Relaxed structures from a DFT study of C2H6 adsorbed on Ir(111), with a quarter layer of O in fcc hollows (2×2)

They can include metastable forms and reference structures, such as a clean host or a free molecule. Learned potentials proposed many of the starting structures, and made any amorphous part.

A slab (C2H6Ir64O4), relaxed in r2SCAN+rVV10 with the first 32 atoms held:
76
Lattice="10.8437 0 0 -5.4218 9.3909 0 0 0 29" pbc="T T F"
Ir 0 1.565 5
Ir 2.711 1.565 5
Ir 5.422 1.565 5
Ir 8.133 1.565 5
Ir -1.355 3.913 5
Ir 1.355 3.913 5
Ir 4.066 3.913 5
Ir 6.777 3.913 5
Ir -2.711 6.261 5
Ir 0 6.261 5
Ir 2.711 6.261 5
Ir 5.422 6.261 5
Ir -4.066 8.608 5
Ir -1.355 8.608 5
Ir 1.355 8.608 5
Ir 4.066 8.608 5
Ir 1.355 0.783 7.213
Ir 4.066 0.783 7.213
Ir 6.777 0.783 7.213
Ir 9.488 0.783 7.213
Ir 0 3.13 7.213
Ir 2.711 3.13 7.213
Ir 5.422 3.13 7.213
Ir 8.133 3.13 7.213
Ir -1.355 5.478 7.213
Ir 1.355 5.478 7.213
Ir 4.066 5.478 7.213
Ir 6.777 5.478 7.213
Ir -2.711 7.826 7.213
Ir 0 7.826 7.213
Ir 2.711 7.826 7.213
Ir 5.422 7.826 7.213
Ir 1.36 2.345 9.399
Ir 4.07 2.35 9.382
Ir 6.781 2.345 9.397
Ir -1.351 2.35 9.381
Ir -2.703 4.691 9.38
Ir 0 4.691 9.381
Ir 2.719 4.691 9.378
Ir 5.423 4.691 9.383
Ir -4.062 7.044 9.383
Ir -1.351 7.041 9.396
Ir 1.359 7.045 9.39
Ir 4.069 7.042 9.397
Ir -5.413 9.386 9.378
Ir -2.711 9.386 9.382
Ir 0.008 9.386 9.385
Ir 2.711 9.386 9.39
Ir 0.058 1.598 11.633
Ir 2.651 1.6 11.635
Ir 5.48 1.606 11.629
Ir 8.074 1.608 11.628
Ir 1.357 3.846 11.633
Ir 6.778 3.848 11.632
Ir -1.353 3.912 11.56
Ir 4.068 3.912 11.559
Ir -2.656 6.292 11.632
Ir -0.068 6.29 11.629
Ir 2.775 6.287 11.626
Ir 5.363 6.294 11.635
Ir -1.364 8.537 11.629
Ir 4.074 8.54 11.626
Ir -4.065 8.608 11.559
Ir 1.357 8.607 11.587
O 4.072 0.779 12.831
O 9.483 0.781 12.832
O 1.354 5.483 12.831
O 6.777 5.478 12.836
H 1.241 8.377 13.571
H 7.226 0.386 14.539
H 3.507 7.927 14.635
C 1.5 8.734 14.613
H 0.544 8.671 15.135
H 2.269 6.791 15.183
C 2.573 7.839 15.193
H 2.779 8.124 16.228

A slab (C2H6Ir64O4), relaxed in r2SCAN+rVV10 with the first 32 atoms held:
76
Lattice="10.8437 0 0 -5.4218 9.3909 0 0 0 29" pbc="T T F"
Ir 0 1.565 5
Ir 2.711 1.565 5
Ir 5.422 1.565 5
Ir 8.133 1.565 5
Ir -1.355 3.913 5
Ir 1.355 3.913 5
Ir 4.066 3.913 5
Ir 6.777 3.913 5
Ir -2.711 6.261 5
Ir 0 6.261 5
Ir 2.711 6.261 5
Ir 5.422 6.261 5
Ir -4.066 8.608 5
Ir -1.355 8.608 5
Ir 1.355 8.608 5
Ir 4.066 8.608 5
Ir 1.355 0.783 7.213
Ir 4.066 0.783 7.213
Ir 6.777 0.783 7.213
Ir 9.488 0.783 7.213
Ir 0 3.13 7.213
Ir 2.711 3.13 7.213
Ir 5.422 3.13 7.213
Ir 8.133 3.13 7.213
Ir -1.355 5.478 7.213
Ir 1.355 5.478 7.213
Ir 4.066 5.478 7.213
Ir 6.777 5.478 7.213
Ir -2.711 7.826 7.213
Ir 0 7.826 7.213
Ir 2.711 7.826 7.213
Ir 5.422 7.826 7.213
Ir 1.36 2.345 9.399
Ir 4.07 2.349 9.382
Ir 6.781 2.345 9.397
Ir -1.351 2.35 9.381
Ir -2.703 4.691 9.38
Ir 0 4.69 9.381
Ir 2.719 4.69 9.378
Ir 5.423 4.691 9.383
Ir -4.062 7.044 9.383
Ir -1.351 7.041 9.396
Ir 1.359 7.045 9.39
Ir 4.069 7.041 9.397
Ir -5.413 9.386 9.378
Ir -2.711 9.386 9.382
Ir 0.009 9.386 9.385
Ir 2.711 9.386 9.39
Ir 0.058 1.598 11.634
Ir 2.651 1.6 11.636
Ir 5.48 1.606 11.629
Ir 8.073 1.608 11.628
Ir 1.357 3.846 11.633
Ir 6.778 3.848 11.632
Ir -1.353 3.911 11.56
Ir 4.068 3.912 11.559
Ir -2.656 6.292 11.632
Ir -0.068 6.29 11.629
Ir 2.775 6.287 11.626
Ir 5.363 6.294 11.634
Ir -1.363 8.537 11.629
Ir 4.074 8.54 11.626
Ir -4.065 8.608 11.559
Ir 1.357 8.607 11.587
O 4.072 0.779 12.831
O 9.483 0.781 12.832
O 1.354 5.484 12.832
O 6.777 5.478 12.836
H 1.262 8.371 13.573
H 7.193 0.382 14.565
H 3.543 7.987 14.634
C 1.507 8.718 14.623
H 0.554 8.611 15.143
H 2.346 6.796 15.156
C 2.611 7.853 15.188
H 2.804 8.124 16.229

A slab (C2H6Ir64O4), relaxed in r2SCAN+rVV10 with the first 32 atoms held:
76
Lattice="10.8437 0 0 -5.4218 9.3909 0 0 0 29" pbc="T T F"
Ir 0 1.565 5
Ir 2.711 1.565 5
Ir 5.422 1.565 5
Ir 8.133 1.565 5
Ir -1.355 3.913 5
Ir 1.355 3.913 5
Ir 4.066 3.913 5
Ir 6.777 3.913 5
Ir -2.711 6.261 5
Ir 0 6.261 5
Ir 2.711 6.261 5
Ir 5.422 6.261 5
Ir -4.066 8.608 5
Ir -1.355 8.608 5
Ir 1.355 8.608 5
Ir 4.066 8.608 5
Ir 1.355 0.783 7.213
Ir 4.066 0.783 7.213
Ir 6.777 0.783 7.213
Ir 9.488 0.783 7.213
Ir 0 3.13 7.213
Ir 2.711 3.13 7.213
Ir 5.422 3.13 7.213
Ir 8.133 3.13 7.213
Ir -1.355 5.478 7.213
Ir 1.355 5.478 7.213
Ir 4.066 5.478 7.213
Ir 6.777 5.478 7.213
Ir -2.711 7.826 7.213
Ir 0 7.826 7.213
Ir 2.711 7.826 7.213
Ir 5.422 7.826 7.213
Ir -1.351 2.349 9.383
Ir 1.36 2.346 9.397
Ir 4.07 2.35 9.39
Ir 6.78 2.346 9.397
Ir -2.702 4.691 9.378
Ir 0.001 4.691 9.382
Ir 2.72 4.69 9.385
Ir 5.422 4.691 9.39
Ir -4.062 7.046 9.38
Ir -1.351 7.041 9.399
Ir 1.359 7.045 9.382
Ir 4.07 7.04 9.396
Ir -5.414 9.386 9.38
Ir -2.711 9.386 9.381
Ir 0.008 9.386 9.378
Ir 2.712 9.387 9.383
Ir 0.055 1.596 11.632
Ir 2.644 1.595 11.63
Ir 5.486 1.594 11.628
Ir 8.074 1.599 11.635
Ir 1.346 3.841 11.629
Ir 6.786 3.844 11.626
Ir -1.354 3.912 11.559
Ir 4.068 3.912 11.587
Ir -2.653 6.293 11.633
Ir -0.061 6.296 11.635
Ir 2.768 6.303 11.627
Ir 5.363 6.302 11.628
Ir -1.355 8.542 11.634
Ir 4.067 8.543 11.632
Ir -4.064 8.607 11.56
Ir 1.357 8.607 11.559
O 4.066 0.789 12.831
O 9.488 0.782 12.836
O 1.359 5.475 12.831
O 6.772 5.475 12.832
H 3.827 3.917 13.574
H 5.325 3.75 14.543
C 4.262 3.974 14.617
H 4.497 6.124 14.644
H 3.755 3.16 15.137
C 3.977 5.341 15.2
H 2.91 5.567 15.185
H 4.322 5.386 16.235

A slab (C2H6Ir64O4), relaxed in r2SCAN+rVV10 with the first 32 atoms held:
76
Lattice="10.8437 0 0 -5.4218 9.3909 0 0 0 29" pbc="T T F"
Ir 0 1.565 5
Ir 2.711 1.565 5
Ir 5.422 1.565 5
Ir 8.133 1.565 5
Ir -1.355 3.913 5
Ir 1.355 3.913 5
Ir 4.066 3.913 5
Ir 6.777 3.913 5
Ir -2.711 6.261 5
Ir 0 6.261 5
Ir 2.711 6.261 5
Ir 5.422 6.261 5
Ir -4.066 8.608 5
Ir -1.355 8.608 5
Ir 1.355 8.608 5
Ir 4.066 8.608 5
Ir 1.355 0.783 7.213
Ir 4.066 0.783 7.213
Ir 6.777 0.783 7.213
Ir 9.488 0.783 7.213
Ir 0 3.13 7.213
Ir 2.711 3.13 7.213
Ir 5.422 3.13 7.213
Ir 8.133 3.13 7.213
Ir -1.355 5.478 7.213
Ir 1.355 5.478 7.213
Ir 4.066 5.478 7.213
Ir 6.777 5.478 7.213
Ir -2.711 7.826 7.213
Ir 0 7.826 7.213
Ir 2.711 7.826 7.213
Ir 5.422 7.826 7.213
Ir -1.352 2.35 9.39
Ir 1.358 2.346 9.397
Ir 4.071 2.349 9.383
Ir 6.782 2.346 9.397
Ir -2.702 4.69 9.385
Ir 0 4.691 9.39
Ir 2.72 4.691 9.378
Ir 5.422 4.691 9.382
Ir -4.062 7.045 9.382
Ir -1.352 7.04 9.396
Ir 1.36 7.046 9.38
Ir 4.071 7.041 9.399
Ir -5.413 9.386 9.378
Ir -2.71 9.387 9.383
Ir 0.008 9.386 9.38
Ir 2.711 9.386 9.381
Ir 0.064 1.594 11.628
Ir 2.652 1.599 11.635
Ir 5.477 1.596 11.632
Ir 8.066 1.595 11.63
Ir 1.364 3.844 11.626
Ir 6.768 3.841 11.628
Ir -1.354 3.913 11.587
Ir 4.068 3.913 11.559
Ir -2.654 6.303 11.627
Ir -0.058 6.302 11.627
Ir 2.769 6.294 11.633
Ir 5.361 6.296 11.635
Ir -1.355 8.543 11.632
Ir 4.067 8.542 11.634
Ir -4.065 8.607 11.559
Ir 1.358 8.607 11.56
O 4.066 0.782 12.836
O 9.487 0.79 12.832
O 1.351 5.475 12.832
O 6.781 5.475 12.831
H -1.596 3.935 13.575
H -0.11 3.731 14.553
C -1.167 3.987 14.621
H -0.868 6.129 14.635
H -1.7 3.191 15.144
C -1.414 5.365 15.193
H -2.473 5.622 15.172
H -1.073 5.406 16.23

A slab (C2H6Ir64O4), relaxed in rev-vdW-DF2 with the first 32 atoms held:
76
Lattice="10.9141 0 0 -5.4571 9.4519 0 0 0 29.1885" pbc="T T F"
Ir 0 1.575 5.033
Ir 2.729 1.575 5.033
Ir 5.457 1.575 5.033
Ir 8.186 1.575 5.033
Ir -1.364 3.938 5.033
Ir 1.364 3.938 5.033
Ir 4.092 3.938 5.033
Ir 6.821 3.938 5.033
Ir -2.729 6.302 5.033
Ir 0 6.302 5.033
Ir 2.729 6.302 5.033
Ir 5.457 6.302 5.033
Ir -4.092 8.664 5.033
Ir -1.364 8.664 5.033
Ir 1.364 8.664 5.033
Ir 4.092 8.664 5.033
Ir 1.364 0.788 7.26
Ir 4.092 0.788 7.26
Ir 6.821 0.788 7.26
Ir 9.55 0.788 7.26
Ir 0 3.15 7.26
Ir 2.729 3.15 7.26
Ir 5.457 3.15 7.26
Ir 8.186 3.15 7.26
Ir -1.364 5.514 7.26
Ir 1.364 5.514 7.26
Ir 4.092 5.514 7.26
Ir 6.821 5.514 7.26
Ir -2.729 7.877 7.26
Ir 0 7.877 7.26
Ir 2.729 7.877 7.26
Ir 5.457 7.877 7.26
Ir -1.361 2.365 9.444
Ir 4.096 2.364 9.444
Ir -2.722 4.723 9.441
Ir 0 4.722 9.443
Ir 2.735 4.722 9.44
Ir 5.458 4.723 9.445
Ir -4.089 7.09 9.445
Ir 1.367 7.091 9.449
Ir -5.45 9.448 9.44
Ir -2.728 9.449 9.444
Ir 0.007 9.448 9.445
Ir 2.728 9.448 9.45
Ir 1.368 2.361 9.467
Ir 6.825 2.361 9.464
Ir -1.36 7.087 9.464
Ir 4.096 7.087 9.464
Ir -1.362 3.937 11.635
Ir 4.094 3.938 11.634
Ir -4.091 8.664 11.634
Ir 0.054 1.606 11.706
Ir 2.673 1.608 11.709
Ir 5.51 1.613 11.702
Ir 8.13 1.615 11.704
Ir 1.365 3.878 11.706
Ir 6.821 3.879 11.705
Ir -2.677 6.332 11.705
Ir -0.061 6.33 11.703
Ir 2.786 6.327 11.699
Ir 5.402 6.333 11.708
Ir -1.37 8.6 11.702
Ir 4.1 8.601 11.699
Ir 1.365 8.664 11.655
O 4.098 0.785 12.925
O 9.545 0.786 12.926
O 1.364 5.52 12.927
O 6.821 5.514 12.929
H 1.428 8.673 13.713
C 1.373 8.594 14.845
H 2.839 6.995 14.985
H 0.491 7.97 15.05
H 3.53 8.632 15.116
H 6.64 0.169 15.186
C 2.665 8.006 15.38
H 2.624 7.933 16.478

A slab (C2H6Ir64O4), relaxed in vdW-DF2 with the first 32 atoms held:
76
Lattice="11.2731 0 0 -5.6365 9.7628 0 0 0 30.1484" pbc="T T F"
Ir 0 1.627 5.198
Ir 2.818 1.627 5.198
Ir 5.637 1.627 5.198
Ir 8.455 1.627 5.198
Ir -1.409 4.068 5.198
Ir 1.409 4.068 5.198
Ir 4.227 4.068 5.198
Ir 7.045 4.068 5.198
Ir -2.818 6.509 5.198
Ir 0 6.509 5.198
Ir 2.818 6.509 5.198
Ir 5.637 6.509 5.198
Ir -4.227 8.949 5.198
Ir -1.409 8.949 5.198
Ir 1.409 8.949 5.198
Ir 4.227 8.949 5.198
Ir 1.409 0.814 7.499
Ir 4.227 0.814 7.499
Ir 7.045 0.814 7.499
Ir 9.864 0.814 7.499
Ir 0 3.254 7.499
Ir 2.818 3.254 7.499
Ir 5.637 3.254 7.499
Ir 8.455 3.254 7.499
Ir -1.409 5.695 7.499
Ir 1.409 5.695 7.499
Ir 4.227 5.695 7.499
Ir 7.045 5.695 7.499
Ir -2.818 8.136 7.499
Ir 0 8.136 7.499
Ir 2.818 8.136 7.499
Ir 5.637 8.136 7.499
Ir -1.407 2.442 9.745
Ir 4.229 2.442 9.746
Ir -2.811 4.877 9.741
Ir 0 4.879 9.745
Ir 2.826 4.877 9.74
Ir 5.637 4.879 9.745
Ir -4.225 7.323 9.746
Ir 1.411 7.323 9.747
Ir -5.628 9.758 9.74
Ir -2.818 9.761 9.746
Ir 0.007 9.759 9.742
Ir 2.818 9.761 9.748
Ir 1.41 2.441 9.771
Ir 7.046 2.44 9.769
Ir -1.409 7.322 9.768
Ir 4.227 7.322 9.767
Ir -1.406 4.066 12.005
Ir 4.229 4.067 12.005
Ir -4.225 8.949 12.005
Ir 1.41 8.948 12.013
Ir 0.094 1.682 12.113
Ir 2.716 1.687 12.114
Ir 5.73 1.687 12.109
Ir 8.353 1.691 12.111
Ir 1.409 3.962 12.113
Ir 7.045 3.964 12.111
Ir -2.728 6.561 12.111
Ir -0.105 6.564 12.11
Ir 2.915 6.561 12.106
Ir 5.538 6.567 12.113
Ir -1.413 8.838 12.108
Ir 4.231 8.841 12.104
O 4.229 0.812 13.239
O 9.859 0.813 13.242
O 1.407 5.703 13.243
O 7.043 5.697 13.249
H 1.399 8.936 14.451
H 3.242 7.486 15.441
C 1.473 8.763 15.541
H 3.609 9.202 15.656
H 0.772 7.96 15.779
C 2.915 8.405 15.934
H 1.131 9.681 16.024
H 2.995 8.25 17.013

A slab (C2H6Ir64O4), relaxed in RPBE with the first 32 atoms held:
76
Lattice="10.9911 0 0 -5.4956 9.5186 0 0 0 29.3944" pbc="T T F"
Ir 0 1.586 5.068
Ir 2.748 1.586 5.068
Ir 5.496 1.586 5.068
Ir 8.244 1.586 5.068
Ir -1.373 3.966 5.068
Ir 1.373 3.966 5.068
Ir 4.121 3.966 5.068
Ir 6.869 3.966 5.068
Ir -2.748 6.346 5.068
Ir 0 6.346 5.068
Ir 2.748 6.346 5.068
Ir 5.496 6.346 5.068
Ir -4.121 8.725 5.068
Ir -1.373 8.725 5.068
Ir 1.373 8.725 5.068
Ir 4.121 8.725 5.068
Ir 1.373 0.794 7.311
Ir 4.121 0.794 7.311
Ir 6.869 0.794 7.311
Ir 9.617 0.794 7.311
Ir 0 3.173 7.311
Ir 2.748 3.173 7.311
Ir 5.496 3.173 7.311
Ir 8.244 3.173 7.311
Ir -1.373 5.553 7.311
Ir 1.373 5.553 7.311
Ir 4.121 5.553 7.311
Ir 6.869 5.553 7.311
Ir -2.748 7.932 7.311
Ir 0 7.932 7.311
Ir 2.748 7.932 7.311
Ir 5.496 7.932 7.311
Ir -1.37 2.381 9.508
Ir 1.377 2.378 9.53
Ir 4.125 2.381 9.508
Ir 6.873 2.378 9.529
Ir -2.741 4.755 9.504
Ir 0.001 4.756 9.508
Ir 2.755 4.755 9.504
Ir 5.496 4.756 9.508
Ir -4.118 7.14 9.508
Ir -1.371 7.137 9.529
Ir 1.378 7.14 9.508
Ir 4.125 7.137 9.529
Ir -5.489 9.515 9.504
Ir -2.747 9.515 9.508
Ir 0.007 9.515 9.504
Ir 2.749 9.515 9.508
Ir -1.373 3.966 11.711
Ir 4.123 3.966 11.711
Ir -4.121 8.725 11.711
Ir 1.375 8.725 11.71
Ir 0.056 1.619 11.788
Ir 2.688 1.621 11.791
Ir 5.551 1.619 11.788
Ir 8.183 1.621 11.79
Ir 1.374 3.901 11.788
Ir 6.869 3.901 11.788
Ir -2.692 6.379 11.788
Ir -0.06 6.381 11.791
Ir 2.804 6.379 11.788
Ir 5.435 6.381 11.791
Ir -1.374 8.661 11.788
Ir 4.121 8.661 11.788
O 4.122 0.794 13.015
O 9.616 0.794 13.015
O 1.373 5.553 13.015
O 6.869 5.553 13.014
H 8.214 0.087 15.907
H 5.712 0.618 15.982
H 1.783 8.136 16.249
C 2.051 9.129 16.64
C 6.297 0.467 16.901
H 6.565 1.46 17.289
H 2.63 8.974 17.562
H 0.137 9.511 17.639

The free adsorbate (C2H6), relaxed in RPBE:
8
C2H6
C 0.765 0.059 -0.028
C -0.765 -0.058 0.028
H 1.242 -0.539 0.763
H 1.093 1.1 0.102
H 1.16 -0.295 -0.993
H -1.16 0.294 0.992
H -1.094 -1.1 -0.102
H -1.242 0.54 -0.762
